Relaxed surfaces of LiBa2ReO6 (Fm-3m)

Miller indices refer to the conventional cell with roughly a = 8.2 Å. A slab's termination, or an adsorbate's site, needn't be the most stable one. Unless it was free, the lattice is the bulk crystal's, which may come from another functional.

A (111) slab (12 Ba, 6 Li, 36 O and 6 Re atoms), relaxed in r2SCAN+rVV10:
60
Lattice="5.7133 0 0 0 9.8958 0 0 0 29.7947" pbc="T T F"
Li 0 9.883 8.479
O 1.506 0.842 9.087
O 4.207 0.842 9.087
O 2.857 3.149 9.112
O 0 8.175 9.144
Ba 0 3.367 9.174
O 1.332 5.85 9.187
O 4.382 5.85 9.187
Ba 2.857 8.176 9.231
Re 2.857 1.644 10.125
Re 0 6.596 10.181
O 1.523 2.396 11.248
O 4.19 2.396 11.248
O 2.857 0.104 11.259
O 0 5.063 11.315
O 1.326 7.387 11.323
O 4.387 7.387 11.323
Ba 2.857 4.946 11.389
Ba 0 9.89 11.48
Li 0 3.323 12.599
Li 2.857 8.226 12.577
Ba 2.857 1.651 13.685
Ba 0 6.594 13.697
O 0 1.536 13.81
O 1.529 4.178 13.81
O 4.184 4.178 13.81
O 2.857 6.481 13.816
O 1.331 9.131 13.817
O 4.383 9.131 13.817
Re 0 0 14.897
Re 2.857 4.948 14.897
O 1.331 0.765 15.977
O 4.383 0.765 15.977
O 2.857 3.415 15.979
O 1.529 5.718 15.985
O 4.184 5.718 15.985
O 0 8.36 15.985
Ba 0 3.301 16.098
Ba 2.857 8.244 16.11
Li 2.857 1.67 17.218
Li 0 6.573 17.196
Ba 0 0.006 18.315
Ba 2.857 4.95 18.406
O 1.326 2.508 18.472
O 4.387 2.508 18.472
O 0 4.833 18.479
O 1.523 7.5 18.547
O 4.19 7.5 18.547
O 2.857 9.792 18.535
Re 0 3.299 19.613
Re 2.857 8.252 19.67
Ba 2.857 1.719 20.563
O 1.332 4.046 20.607
O 4.382 4.046 20.607
Ba 0 6.529 20.62
O 0 1.721 20.651
O 2.857 6.747 20.683
O 1.506 9.054 20.707
O 4.207 9.054 20.707
Li 0 0.013 21.315

A (110) slab (8 Ba, 4 Li, 24 O and 4 Re atoms), relaxed in r2SCAN+rVV10:
40
Lattice="5.7133 0 0 0 8.0798 0 0 0 27.0274" pbc="T T F"
O 1.474 0 7.984
O 4.239 0 7.984
Re 2.857 0 9.102
Ba 0 1.861 9.335
O 2.857 1.888 9.276
Ba 0 6.219 9.335
O 2.857 6.192 9.276
Li 2.857 4.04 9.619
O 1.521 0 10.604
O 4.192 0 10.604
O 1.296 4.04 10.666
O 4.417 4.04 10.666
Li 0 0 12.06
Ba 2.857 1.938 12.052
O 0 2.164 12.069
Re 0 4.04 12.062
O 0 5.916 12.069
Ba 2.857 6.142 12.052
O 1.346 4.04 13.336
O 4.368 4.04 13.336
O 1.511 0 13.691
O 4.202 0 13.691
Re 2.857 0 14.966
O 2.857 1.876 14.958
Ba 0 2.102 14.975
Li 2.857 4.04 14.967
Ba 0 5.978 14.975
O 2.857 6.204 14.958
O 1.561 0 16.361
O 4.153 0 16.361
O 1.336 4.04 16.423
O 4.378 4.04 16.423
Li 0 0 17.409
Ba 2.857 2.179 17.692
Ba 2.857 5.901 17.692
O 0 2.152 17.751
O 0 5.928 17.751
Re 0 4.04 17.925
O 1.383 4.04 19.043
O 4.331 4.04 19.043

A (111) slab (20 Ba, 10 Li, 60 O and 10 Re atoms), relaxed in r2SCAN+rVV10 with the first 38 atoms held:
100
Lattice="5.7133 0 0 0 9.8958 0 0 0 39.1245" pbc="T T F"
O 1.329 0.767 15.982
O 4.385 0.767 15.982
O 2.857 3.414 15.982
O 1.528 5.715 15.982
O 4.185 5.715 15.982
O 0 8.362 15.982
Ba 0 3.299 16.064
Ba 2.857 8.246 16.064
Li 2.857 1.649 17.23
Li 0 6.597 17.23
Ba 0 0 18.396
Ba 2.857 4.948 18.396
O 1.329 2.531 18.477
O 4.385 2.531 18.477
O 0 4.833 18.477
O 1.528 7.479 18.477
O 4.185 7.479 18.477
O 2.857 9.781 18.477
Re 0 3.299 19.562
Re 2.857 8.246 19.562
O 0 1.764 20.647
O 1.329 4.066 20.647
O 4.385 4.066 20.647
O 2.857 6.712 20.647
O 1.528 9.014 20.647
O 4.185 9.014 20.647
Ba 2.857 1.649 20.728
Ba 0 6.597 20.728
Li 0 0 21.895
Li 2.857 4.948 21.895
O 1.528 0.882 23.142
O 4.185 0.882 23.142
O 2.857 3.184 23.142
Ba 0 3.299 23.061
O 1.329 5.83 23.142
O 4.385 5.83 23.142
O 0 8.131 23.142
Ba 2.857 8.246 23.061
Li 0 9.882 8.48
O 1.506 0.841 9.087
O 4.207 0.841 9.087
O 2.857 3.147 9.108
O 0 8.175 9.144
Ba 0 3.366 9.172
O 1.332 5.85 9.186
O 4.382 5.85 9.186
Ba 2.857 8.177 9.231
Re 2.857 1.644 10.123
Re 0 6.596 10.18
O 1.523 2.396 11.246
O 4.19 2.396 11.246
O 2.857 0.103 11.258
O 0 5.063 11.314
O 1.326 7.387 11.322
O 4.387 7.387 11.322
Ba 2.857 4.946 11.389
Ba 0 9.891 11.484
Li 0 3.319 12.593
Li 2.857 8.229 12.569
Ba 2.857 1.649 13.681
Ba 0 6.596 13.695
O 0 1.538 13.813
O 1.529 4.174 13.809
O 4.184 4.174 13.809
O 2.857 6.478 13.812
O 1.331 9.134 13.819
O 4.382 9.134 13.819
Re 0 0.001 14.909
Re 2.857 4.947 14.898
Re 2.857 1.65 24.226
Re 0 6.597 24.216
O 2.857 0.119 25.312
O 1.529 2.423 25.316
O 4.184 2.423 25.316
O 0 5.06 25.311
O 1.331 7.359 25.306
O 4.382 7.359 25.306
Ba 0 0.001 25.429
Ba 2.857 4.948 25.444
Li 0 3.278 26.531
Li 2.857 8.263 26.556
Ba 0 6.602 27.64
Ba 2.857 1.651 27.736
O 0 1.534 27.81
O 1.326 9.106 27.802
O 4.387 9.106 27.802
O 1.523 4.201 27.879
O 4.19 4.201 27.879
O 2.857 6.494 27.867
Re 0 0.001 28.945
Re 2.857 4.953 29.002
O 1.332 0.747 29.938
O 4.382 0.747 29.938
Ba 2.857 8.316 29.894
Ba 0 3.231 29.953
O 2.857 3.45 30.016
O 1.506 5.756 30.038
O 4.207 5.756 30.038
O 0 8.318 29.981
Li 0 6.611 30.644
